Relaxed structures from a DFT study of these cases:
- an O vacancy with added NH near the interface of amorphous Al2O3 on amorphous InGaZnO4
- an O vacancy near the interface of amorphous Al2O3 on amorphous InGaZnO4

They can include metastable forms and reference structures, such as a clean host or a free molecule. Learned potentials proposed many of the starting structures, and made any amorphous part.

A periodic cell (Al52Ga20HIn20NO157Zn20, charge +1, net moment 1 μB), relaxed in r2SCAN:
271
Lattice="11 0 0 0 11 0 0 0 25.6374" pbc="T T T"
Ga 8.269 3.734 0.269
O 7.574 9.498 0.251
O 0.267 9.927 0.256
In 2.575 3.97 0.497
Zn 6.852 0.25 0.618
O 5.689 7.206 0.62
Zn 3.584 0.533 0.681
O 8.99 5.325 0.968
Ga 5.693 5.325 1.052
In 10.963 6.147 1.127
In 3.59 7.555 1.094
O 1.4 7.721 1.13
In 9.407 9.098 1.091
O 5.892 3.256 1.179
O 3.843 5.411 1.358
O 3.09 2.222 1.615
O 9.018 2.672 1.607
Zn 10.93 2.907 1.631
O 3.341 9.796 1.599
O 0.404 0.99 1.729
Zn 1.473 9.645 1.835
O 5.619 0.344 2.161
O 0.889 4.479 2.192
O 9.683 7.507 2.524
Ga 5.763 2.107 2.554
O 8.824 10.49 2.654
O 6.42 5.65 2.831
Zn 8.436 5.796 2.78
Ga 10.404 0.315 3.085
O 4.394 7.795 3.118
Ga 2.872 2.035 3.407
In 4.394 9.982 3.444
Zn 8.781 2.873 3.504
O 0.437 9.729 3.506
O 1.126 6.738 3.737
O 7.076 1.982 3.89
O 4.599 2.737 3.874
Zn 4.978 4.778 3.904
Ga 1.315 4.877 3.976
Ga 10.776 7.964 3.962
O 9.245 4.609 4.148
O 2.968 0.384 4.167
Zn 2.95 7.159 4.299
In 6.136 7.493 4.266
O 9.985 1.506 4.391
O 1.658 2.988 4.352
In 7.712 0.028 4.494
O 6.169 9.612 4.502
O 3.199 5.21 4.563
O 7.997 7.119 5.031
Zn 1.663 10.173 4.989
O 3.058 8.866 5.177
O 6.172 4.304 5.429
Ga 5.788 2.48 5.466
Zn 0.129 2.658 5.58
In 8.225 5.172 5.822
O 10.736 8.132 5.772
O 0.783 4.812 5.866
O 8.878 10.243 6.016
O 5.171 6.878 6.076
O 6.941 1.279 6.35
In 2.772 3.985 6.296
O 4.215 2.299 6.548
Zn 0.317 6.471 6.665
In 8.766 8.271 6.718
O 1.046 10.68 6.773
In 4.024 8.32 6.942
Zn 2.833 0.863 7.035
O 9.838 2.409 7.081
O 1.543 2.453 7.131
Zn 5.594 5.395 7.298
In 10.014 0.29 7.388
O 9.423 6.299 7.355
O 4.333 10.408 7.357
O 7.403 4.509 7.632
O 1.876 7.523 7.567
Ga 0.97 9.116 7.776
O 7.077 8.859 7.902
In 6.445 10.875 7.875
In 7.951 2.559 8.047
O 3.959 4.502 7.969
Ga 4.357 2.719 8.507
O 10.23 9.005 8.454
In 0.247 3.041 8.688
O 8.365 0.509 8.779
O 6.055 1.997 8.791
Zn 8.404 5.593 8.917
O 3.307 1.161 9.062
O 4.258 8.304 9.065
O 5.954 6.06 9.249
Ga 3.899 10.201 9.243
O 2.009 9.69 9.3
O 10.916 1.007 9.355
O 9.317 3.792 9.403
Zn 2.273 7.555 9.55
In 6.325 8.123 9.694
Zn 1.638 0.471 9.999
O 1.564 3.909 10.008
O 5.62 10.471 9.991
Ga 9.99 7.988 10.053
O 8.337 7.083 10.197
Ga 4.68 5.268 10.305
O 0.46 6.948 10.345
O 4.43 3.414 10.368
Zn 5.878 1.49 10.632
In 9.384 0.316 10.674
O 3.175 6.369 10.743
Ga 2.778 3.008 11.175
O 7.81 1.724 11.27
O 9.742 9.357 11.304
In 9.128 3.429 11.404
O 2.126 1.364 11.599
In 1.202 5.382 11.596
O 3.394 9.298 11.823
O 5.385 5.892 11.988
Zn 7.413 6.423 11.981
Ga 4.211 7.485 11.957
O 5.927 8.416 11.956
O 10.916 3.536 12.247
O 5.041 1.242 12.319
H 7.738 1.71 12.295
Zn 5.033 10.313 12.273
O 2.75 4.22 12.54
O 8.007 4.689 12.462
N 10.133 0.909 12.66
Ga 0.992 1.179 13.023
Ga 9.8 8.86 13.098
O 8.274 7.75 13.241
Ga 2.304 9.061 13.328
Zn 4.274 4.915 13.43
O 0.55 8.223 13.398
O 3.254 7.278 13.491
O 0.414 5.57 13.563
Ga 5.749 2.04 13.768
O 7.63 2.122 13.772
Ga 6.674 8.453 13.816
O 1.586 10.699 13.911
O 5.797 3.85 14.03
O 6.219 10.203 14.046
Al 0.021 3.921 14.062
Al 7.676 4.022 14.072
O 0.976 2.446 14.303
Al 0.59 6.915 14.618
O 9.495 9.926 14.552
In 9.262 1.078 14.774
O 9.372 3.68 14.803
O 7.444 5.54 15.052
O 3.111 9.173 15.104
O 5.718 7.582 15.22
Al 3.622 7.46 15.328
O 4.104 5.666 15.36
O 5.254 1.429 15.451
O 10.167 7.216 15.589
O 1.936 6.716 15.681
Al 1.964 10.393 15.676
Al 6.154 10.914 15.673
O 3.04 3.375 15.827
Al 5.807 5.663 15.833
O 0.62 4.235 15.986
Al 9.818 8.967 16.031
Al 1.377 2.481 16.066
Al 2.416 5.017 16.078
Al 8.601 6.481 16.066
O 7.805 0.288 16.207
O 2.23 0.972 16.312
O 8.164 8.256 16.331
O 0.453 9.641 16.366
O 10.512 1.847 16.453
Al 4.548 2.758 16.47
Al 9.782 3.537 16.657
O 5.717 4.087 16.803
O 5.501 9.723 16.784
Al 6.501 8.211 16.934
O 8.048 2.777 17.221
O 8.915 5.112 17.173
O 3.926 7.626 17.287
O 6.66 6.384 17.353
Al 7.268 4.293 17.627
O 2.704 10.129 17.679
Al 7.868 1.123 17.772
O 2.474 5.189 17.843
Al 4.165 9.275 17.846
O 4.239 1.938 17.973
O 1.504 2.574 18.044
Al 0.956 9.561 18.087
Al 2.594 1.032 18.158
Al 2.71 6.846 18.348
O 10.289 3.495 18.487
O 1.351 7.92 18.55
O 6.444 0.517 18.632
Al 10.859 1.776 18.643
O 10.175 9.083 18.576
O 9.299 0.798 18.748
Al 1.135 4.281 18.671
O 6.73 8.491 18.707
O 0.854 0.2 18.818
O 0.102 5.724 18.903
Al 7.192 6.778 19.143
Al 9.44 5.028 19.219
O 7.462 4.724 19.328
O 8.929 6.818 19.308
Al 10.678 7.421 19.279
Al 5.08 1.493 19.49
O 4.531 9.322 19.626
Al 9.46 10.293 19.661
Al 6.357 9.957 19.791
O 3.292 0.849 19.906
O 3.443 6.723 19.952
O 5.935 6.376 20.333
O 0.434 1.918 20.439
O 5.969 2.793 20.438
O 1.875 4.226 20.353
O 7.97 10.167 20.503
Al 0.964 0.199 20.714
Al 4.834 7.747 20.747
Al 6.136 4.613 20.781
O 2.019 9.729 20.828
O 5.548 0.339 20.88
O 9.757 4.703 20.949
O 0.08 7.465 21.009
Al 3.715 10.419 20.954
Al 2.936 5.465 21.07
O 10.423 10.389 21.088
Al 1.29 2.983 21.489
O 6.191 8.767 21.455
O 4.369 4.571 21.63
Al 6.587 1.659 21.802
Al 0.043 5.774 21.824
Al 1.635 8.166 21.774
O 3.602 8.275 21.996
Al 7.582 9.608 22.132
O 8.253 2.334 22.224
O 1.816 6.285 22.159
O 7.178 4.859 22.287
Al 8.85 4.177 22.384
O 1 0.475 22.527
O 2.688 2.458 22.513
O 0.44 3.981 22.637
O 3.841 10.918 22.747
Al 4.133 3.379 22.917
Al 10.596 10.249 22.872
O 6.988 0.108 22.994
O 9.051 9.078 22.99
O 5.604 2.416 23.105
O 9.788 5.937 23.111
Al 2.464 0.855 23.316
O 0.755 8.866 23.278
O 5.021 6.465 23.555
Al 4.142 7.935 23.627
Al 6.57 5.78 23.684
Al 5.337 10.843 23.699
Al 8.689 1.706 23.845
Al 9.282 7.467 23.771
O 9.992 0.53 24.18
O 9.299 3.527 24.176
O 7.576 7.178 24.188
O 5.369 9.146 24.239
Al 0.083 3.946 24.327
O 4.064 3.515 24.684
O 2.833 8.072 24.767
O 2.146 0.544 24.979
Al 5.709 2.674 24.999
Al 1.046 8.414 25.015
O 6.669 4.617 25.064
O 5.168 0.846 25.159
O 7.485 1.956 25.152
O 1.013 5.149 25.201
O 10.266 7.686 25.238
Al 6.566 8.247 25.19
O 0.551 2.589 25.348
Al 0.44 0.759 25.502

A periodic cell (Al52Ga20HIn20NO157Zn20, charge +1, net moment 1 μB), relaxed in r2SCAN:
271
Lattice="11 0 0 0 11 0 0 0 25.6374" pbc="T T T"
O 7.566 9.494 0.222
O 0.275 9.933 0.245
Ga 8.297 3.772 0.308
In 2.571 3.963 0.491
Zn 6.954 0.27 0.686
Zn 3.548 0.554 0.681
O 5.696 7.203 0.659
In 9.405 9.106 1.04
Ga 5.688 5.315 1.065
O 8.965 5.348 1.093
In 3.571 7.525 1.079
O 1.388 7.737 1.144
O 5.843 3.247 1.169
In 10.945 6.162 1.174
O 3.835 5.396 1.329
O 3.084 2.218 1.646
O 9.085 2.681 1.601
Zn 10.988 2.916 1.637
O 3.331 9.837 1.608
O 0.412 0.992 1.741
Zn 1.455 9.66 1.846
O 0.924 4.493 2.191
O 5.816 0.305 2.359
O 8.772 10.638 2.432
O 9.629 7.572 2.534
Ga 5.772 2.14 2.565
O 6.38 5.577 2.856
Zn 8.433 5.846 2.939
Ga 10.345 0.33 3.063
O 4.269 7.72 3.092
Ga 2.823 2.044 3.437
Zn 8.833 2.914 3.49
O 0.377 9.758 3.498
In 4.248 9.902 3.5
O 1.018 6.737 3.727
O 7.139 2.13 3.815
O 4.574 2.712 3.886
Zn 4.949 4.724 3.934
Ga 1.317 4.895 3.981
Ga 10.709 8.014 3.975
In 7.342 10.944 4.094
O 2.9 0.394 4.193
O 9.348 4.579 4.251
Zn 2.839 7.146 4.266
In 6.005 7.343 4.269
O 1.625 3.031 4.374
O 10.093 1.502 4.463
O 5.999 9.409 4.478
O 3.184 5.219 4.577
O 7.908 6.924 4.961
Zn 1.576 10.22 5.032
O 2.921 8.855 5.134
O 8.743 10.072 5.418
Ga 5.715 2.464 5.474
O 6.143 4.28 5.504
Zn 0.12 2.98 5.658
O 10.63 8.159 5.784
O 6.582 0.932 5.926
O 0.835 4.926 5.919
In 8.242 5.025 5.928
O 5.049 6.859 6.117
In 9.748 0.56 6.406
In 2.789 4.08 6.393
In 8.618 8.258 6.54
O 4.16 2.373 6.598
Zn 0.243 6.552 6.731
O 0.787 10.771 6.726
In 3.845 8.302 6.929
O 9.743 2.629 7.033
Zn 2.753 0.961 7.07
O 1.505 2.541 7.179
Zn 5.625 5.408 7.33
O 4.122 10.413 7.292
O 9.345 6.336 7.366
O 1.708 7.689 7.617
In 6.312 10.835 7.625
O 7.399 4.43 7.754
O 7.037 8.845 7.788
Ga 0.797 9.308 7.875
O 8.407 0.438 8.06
O 3.989 4.542 8.062
In 8.069 2.565 8.447
Ga 4.417 2.724 8.556
O 6.08 1.88 8.668
O 10.11 9.069 8.654
In 0.227 3.04 8.779
Zn 8.439 5.575 8.986
O 4.169 8.337 9.038
O 3.32 1.183 9.101
O 5.948 6.135 9.23
Ga 3.853 10.237 9.201
O 1.932 9.786 9.334
O 10.925 1.152 9.626
O 9.395 3.856 9.597
Zn 2.222 7.624 9.583
In 6.285 8.178 9.639
O 5.686 10.388 9.783
In 9.356 10.861 9.82
O 1.641 3.884 10.04
Zn 1.645 0.544 10.112
O 8.295 7.103 10.226
Ga 9.971 7.912 10.17
Ga 4.668 5.307 10.253
O 4.537 3.441 10.371
O 0.463 6.921 10.398
Zn 6.156 1.222 10.554
O 8.126 1.455 10.588
O 3.176 6.404 10.733
Ga 2.903 3.019 11.181
O 9.74 9.412 11.325
In 9.095 3.002 11.585
In 1.203 5.314 11.595
O 2.292 1.378 11.693
O 3.375 9.34 11.824
Zn 7.453 6.322 11.949
Ga 4.217 7.5 11.945
O 5.413 5.919 11.96
O 5.892 8.48 11.953
O 5.237 1.208 12.216
H 9.769 0.36 12.307
O 10.914 3.487 12.297
O 8.123 4.611 12.409
Zn 4.98 10.322 12.39
O 2.812 4.23 12.544
N 10.259 0.983 12.943
Ga 1.144 1.255 13.09
Ga 9.783 8.861 13.113
O 8.276 7.733 13.212
Ga 2.307 9.071 13.341
Zn 4.353 4.907 13.411
O 0.55 8.241 13.404
O 3.274 7.314 13.49
O 0.464 5.562 13.57
Ga 5.928 2.034 13.67
O 7.785 2.18 13.694
Ga 6.674 8.442 13.772
O 1.616 10.715 13.948
O 5.875 3.843 13.99
Al 7.75 4.057 14.049
Al 0.05 3.929 14.082
O 6.235 10.194 14.065
O 1.059 2.505 14.363
Al 0.625 6.919 14.611
O 9.491 9.942 14.561
In 9.263 1.13 14.898
O 9.424 3.72 14.858
O 7.486 5.567 15.037
O 3.145 9.188 15.116
O 5.75 7.599 15.223
O 4.148 5.68 15.346
Al 3.658 7.474 15.323
O 5.326 1.459 15.367
O 10.197 7.222 15.579
O 1.971 6.731 15.68
Al 2.003 10.402 15.71
Al 6.166 10.927 15.673
Al 5.849 5.684 15.827
O 3.09 3.399 15.858
Al 9.85 8.972 16.023
Al 1.438 2.516 16.115
O 0.661 4.262 16.053
Al 2.466 5.039 16.093
Al 8.633 6.494 16.072
O 7.81 0.305 16.241
O 2.271 0.991 16.327
Al 4.613 2.757 16.43
O 8.206 8.266 16.355
O 0.473 9.657 16.38
O 10.56 1.873 16.511
Al 9.845 3.581 16.691
O 5.769 4.096 16.778
O 5.526 9.743 16.798
Al 6.534 8.229 16.936
O 8.09 2.785 17.247
O 8.942 5.134 17.194
O 3.956 7.637 17.297
O 6.689 6.399 17.353
Al 7.302 4.302 17.631
O 2.728 10.136 17.679
Al 7.891 1.139 17.809
O 4.308 1.928 17.942
O 2.512 5.213 17.861
Al 4.192 9.285 17.857
O 1.554 2.59 18.071
Al 0.975 9.576 18.103
Al 2.641 1.049 18.164
Al 2.739 6.867 18.363
O 10.328 3.515 18.515
Al 10.891 1.787 18.646
O 1.379 7.939 18.57
O 10.202 9.096 18.601
O 6.479 0.519 18.661
Al 1.164 4.306 18.676
O 6.752 8.502 18.716
O 0.889 0.213 18.832
O 9.328 0.805 18.768
O 0.124 5.746 18.914
Al 9.464 5.046 19.236
Al 7.212 6.788 19.151
O 7.479 4.733 19.336
O 8.947 6.832 19.334
Al 10.7 7.438 19.296
Al 5.116 1.503 19.491
O 4.551 9.333 19.639
Al 9.475 10.299 19.681
Al 6.379 9.96 19.809
O 3.341 0.874 19.897
O 3.463 6.735 19.969
O 5.953 6.384 20.342
O 1.888 4.246 20.367
O 0.453 1.925 20.451
O 5.993 2.796 20.462
O 7.988 10.179 20.53
Al 0.975 0.209 20.729
Al 6.157 4.62 20.791
Al 4.85 7.757 20.757
O 5.566 0.344 20.896
O 2.056 9.759 20.854
O 9.775 4.71 20.963
O 0.106 7.478 21.024
Al 3.753 10.454 20.967
Al 2.955 5.477 21.087
O 10.443 10.388 21.103
Al 1.3 2.999 21.495
O 6.207 8.769 21.468
O 4.389 4.575 21.645
Al 6.601 1.654 21.83
Al 0.063 5.785 21.836
Al 1.659 8.181 21.788
O 3.617 8.27 22.012
O 1.834 6.293 22.179
Al 7.589 9.616 22.157
O 8.264 2.345 22.26
O 7.188 4.863 22.304
Al 8.867 4.196 22.401
O 1.002 0.487 22.543
O 2.7 2.461 22.507
O 0.452 3.99 22.652
O 3.866 10.936 22.774
Al 4.149 3.373 22.923
Al 10.609 10.257 22.887
O 6.988 0.106 23.023
O 9.063 9.087 23.007
O 5.611 2.396 23.136
O 9.791 5.942 23.113
Al 2.473 0.864 23.317
O 0.769 8.875 23.287
O 5.024 6.455 23.599
Al 4.144 7.925 23.64
Al 6.578 5.773 23.706
Al 9.281 7.47 23.773
Al 5.348 10.843 23.757
Al 8.704 1.731 23.881
O 10.001 0.547 24.2
O 9.314 3.551 24.211
O 7.579 7.177 24.197
Al 0.097 3.962 24.341
O 5.358 9.136 24.257
O 4.063 3.493 24.689
O 2.828 8.062 24.775
O 2.147 0.55 24.977
Al 5.713 2.655 25.024
Al 1.045 8.411 25.021
O 6.695 4.624 25.095
O 5.197 0.823 25.245
O 7.502 1.966 25.189
O 0.995 5.175 25.226
O 10.269 7.679 25.238
Al 6.555 8.233 25.204
O 0.592 2.602 25.35
Al 0.443 0.767 25.507

A periodic cell (Al52Ga20HIn20NO157Zn20, charge +1, net moment 1 μB), relaxed in r2SCAN:
271
Lattice="11 0 0 0 11 0 0 0 25.6374" pbc="T T T"
O 7.58 9.491 0.241
Ga 8.288 3.735 0.316
O 0.269 9.921 0.255
In 2.571 3.957 0.504
Zn 6.908 0.249 0.679
Zn 3.539 0.545 0.67
O 5.701 7.197 0.654
Ga 5.695 5.312 1.072
O 8.976 5.317 1.066
In 10.949 6.145 1.146
In 3.578 7.525 1.089
O 1.391 7.723 1.135
In 9.411 9.099 1.083
O 5.859 3.229 1.183
O 3.842 5.391 1.337
O 3.074 2.203 1.639
O 9.057 2.659 1.638
Zn 10.964 2.893 1.649
O 3.34 9.823 1.602
O 0.388 0.97 1.764
Zn 1.465 9.648 1.847
O 0.913 4.475 2.179
O 5.814 0.289 2.35
O 9.645 7.523 2.532
Ga 5.802 2.112 2.577
O 8.806 10.565 2.562
O 6.404 5.576 2.859
Zn 8.448 5.788 2.912
Ga 10.379 0.31 3.141
O 4.321 7.725 3.096
Ga 2.847 2.029 3.436
Zn 8.85 2.854 3.544
O 0.408 9.72 3.506
In 4.3 9.91 3.482
O 1.075 6.724 3.711
O 7.14 2.082 3.862
O 4.596 2.695 3.885
Zn 4.974 4.711 3.941
Ga 1.329 4.881 3.964
Ga 10.74 7.966 3.963
O 2.921 0.376 4.187
In 7.427 10.942 4.234
O 9.324 4.559 4.251
Zn 2.893 7.136 4.28
In 6.057 7.355 4.284
O 1.638 3.015 4.361
O 6.042 9.428 4.499
O 10.089 1.456 4.554
O 3.198 5.2 4.563
O 7.932 6.947 5.037
Zn 1.604 10.182 5.025
O 2.979 8.852 5.134
Ga 5.739 2.441 5.493
O 6.151 4.263 5.508
Zn 0.103 2.91 5.635
O 8.768 10.128 5.662
O 10.652 8.117 5.759
O 0.811 4.895 5.891
In 8.249 5.031 5.94
O 6.665 0.969 6.048
O 5.06 6.838 6.106
In 2.772 4.053 6.351
O 4.136 2.351 6.562
In 8.683 8.259 6.645
In 9.809 0.527 6.731
Zn 0.27 6.532 6.712
O 0.878 10.743 6.747
In 3.921 8.324 6.923
Zn 2.745 0.924 7.04
O 9.704 2.63 7.076
O 1.485 2.537 7.162
Zn 5.607 5.388 7.319
O 4.17 10.408 7.341
O 9.375 6.306 7.416
O 1.773 7.657 7.589
In 6.38 10.849 7.745
O 7.372 4.428 7.755
O 6.991 8.827 7.811
Ga 0.844 9.264 7.878
O 3.962 4.53 8.042
O 8.438 0.409 8.422
In 8.031 2.582 8.493
Ga 4.36 2.718 8.507
O 10.134 8.935 8.506
O 6.023 1.893 8.643
In 0.216 3.124 8.742
Zn 8.359 5.582 8.991
O 3.296 1.185 9.072
O 4.168 8.318 9.054
Ga 3.833 10.218 9.236
O 5.951 6.108 9.254
O 10.918 1.133 9.364
O 1.911 9.766 9.38
Zn 2.257 7.536 9.529
O 9.415 3.942 9.598
In 6.259 8.175 9.647
Ga 9.973 7.796 9.947
O 5.618 10.42 9.915
Zn 1.616 0.616 9.991
O 1.64 3.885 10.043
O 8.274 7.148 10.227
Ga 4.667 5.27 10.268
In 9.364 0.311 10.421
O 4.516 3.399 10.368
O 0.477 6.893 10.363
Zn 5.963 1.425 10.561
O 7.903 1.828 10.64
O 3.172 6.364 10.744
Ga 2.872 2.996 11.199
O 10.039 9.291 11.338
H 0.002 9.446 11.315
O 2.203 1.363 11.642
In 9.062 3.223 11.61
In 1.196 5.305 11.608
O 3.41 9.307 11.807
O 5.388 5.884 11.974
Zn 7.391 6.415 11.955
Ga 4.212 7.469 11.953
O 5.919 8.417 11.97
O 5.173 1.232 12.27
O 10.915 3.514 12.303
Zn 5.041 10.319 12.275
N 10.105 0.827 12.525
O 8.117 4.767 12.498
O 2.794 4.199 12.568
Ga 0.955 1.202 12.968
O 8.283 7.82 13.201
Ga 9.827 8.816 13.293
Ga 2.354 9.08 13.33
Zn 4.336 4.876 13.431
O 0.59 8.224 13.414
O 3.273 7.314 13.504
O 0.48 5.574 13.589
Ga 5.945 2.038 13.689
O 7.806 2.232 13.71
Ga 6.664 8.463 13.808
O 1.572 10.708 13.869
O 5.877 3.848 14.011
O 6.256 10.219 14.043
Al 0.047 3.939 14.104
Al 7.737 4.101 14.093
O 0.895 2.384 14.333
Al 0.646 6.921 14.645
O 9.548 9.935 14.691
In 9.301 1.075 14.75
O 9.411 3.792 14.871
O 7.465 5.605 15.071
O 3.161 9.219 15.099
O 5.735 7.609 15.235
O 4.139 5.683 15.35
Al 3.658 7.49 15.334
O 5.332 1.459 15.374
O 10.213 7.252 15.607
Al 1.986 10.43 15.62
O 1.983 6.74 15.715
Al 6.18 10.932 15.665
O 3.076 3.376 15.798
Al 5.83 5.696 15.853
O 0.687 4.246 15.988
Al 1.404 2.49 16.07
Al 2.469 5.023 16.077
Al 8.655 6.497 16.074
O 7.821 0.335 16.198
Al 9.872 8.986 16.228
O 2.266 0.983 16.301
Al 4.602 2.759 16.409
O 8.197 8.244 16.376
O 0.551 9.641 16.361
O 10.521 1.864 16.486
Al 9.781 3.549 16.686
O 5.746 4.101 16.782
O 5.545 9.743 16.791
Al 6.53 8.22 16.951
O 8.928 5.143 17.209
O 8.064 2.812 17.259
O 3.951 7.655 17.296
O 6.64 6.393 17.391
Al 7.27 4.328 17.647
O 2.775 10.174 17.717
Al 7.89 1.147 17.771
O 2.512 5.198 17.847
O 4.302 1.944 17.929
Al 4.218 9.297 17.863
O 1.542 2.58 18.039
Al 2.653 1.057 18.143
Al 1.052 9.59 18.069
Al 2.735 6.861 18.347
O 10.16 9.092 18.428
O 10.325 3.512 18.494
O 6.48 0.529 18.643
Al 10.883 1.779 18.622
O 1.377 7.95 18.564
O 9.32 0.799 18.739
Al 1.159 4.293 18.661
O 6.747 8.505 18.725
O 0.873 0.199 18.815
O 0.123 5.745 18.873
Al 9.46 5.052 19.214
Al 7.206 6.79 19.169
O 7.473 4.754 19.349
O 8.95 6.849 19.321
Al 10.704 7.433 19.256
Al 5.121 1.521 19.475
O 4.559 9.341 19.646
Al 9.477 10.28 19.621
Al 6.382 9.972 19.806
O 3.34 0.9 19.89
O 3.457 6.733 19.956
O 0.446 1.915 20.428
O 1.875 4.239 20.355
O 5.949 6.394 20.366
O 5.992 2.81 20.453
O 8.003 10.167 20.506
Al 0.976 0.198 20.702
Al 6.151 4.628 20.806
Al 4.844 7.765 20.763
O 2.074 9.761 20.84
O 5.572 0.359 20.882
O 9.774 4.721 20.942
Al 3.759 10.481 20.949
O 0.113 7.486 20.985
O 10.459 10.332 21.044
Al 2.946 5.472 21.075
Al 1.284 2.99 21.484
O 6.203 8.786 21.469
O 4.376 4.571 21.646
Al 6.6 1.669 21.822
Al 0.052 5.794 21.817
Al 1.666 8.179 21.774
O 3.609 8.244 22.018
Al 7.595 9.621 22.141
O 8.267 2.345 22.248
O 1.817 6.283 22.163
O 7.193 4.86 22.31
Al 8.879 4.197 22.395
O 0.988 0.475 22.514
O 2.681 2.458 22.509
O 0.417 3.968 22.641
O 3.861 10.937 22.76
Al 4.135 3.369 22.927
Al 10.605 10.241 22.855
O 6.991 0.111 23.009
O 9.065 9.082 22.988
O 5.606 2.401 23.13
O 9.786 5.951 23.093
Al 2.455 0.851 23.306
O 0.769 8.866 23.274
O 5.029 6.448 23.601
Al 4.149 7.918 23.647
Al 6.582 5.767 23.715
Al 5.348 10.841 23.74
Al 9.28 7.471 23.774
Al 8.7 1.72 23.87
O 9.998 0.531 24.18
O 9.306 3.542 24.209
O 7.582 7.175 24.203
Al 0.093 3.931 24.339
O 5.366 9.136 24.256
O 4.057 3.484 24.694
O 2.831 8.062 24.776
O 2.129 0.534 24.966
Al 5.712 2.656 25.026
Al 1.045 8.409 25.017
O 6.685 4.61 25.099
O 5.189 0.82 25.23
O 7.5 1.955 25.183
O 1.003 5.147 25.208
O 10.268 7.677 25.237
Al 6.564 8.236 25.21
O 0.564 2.576 25.363
Al 0.427 0.748 25.516
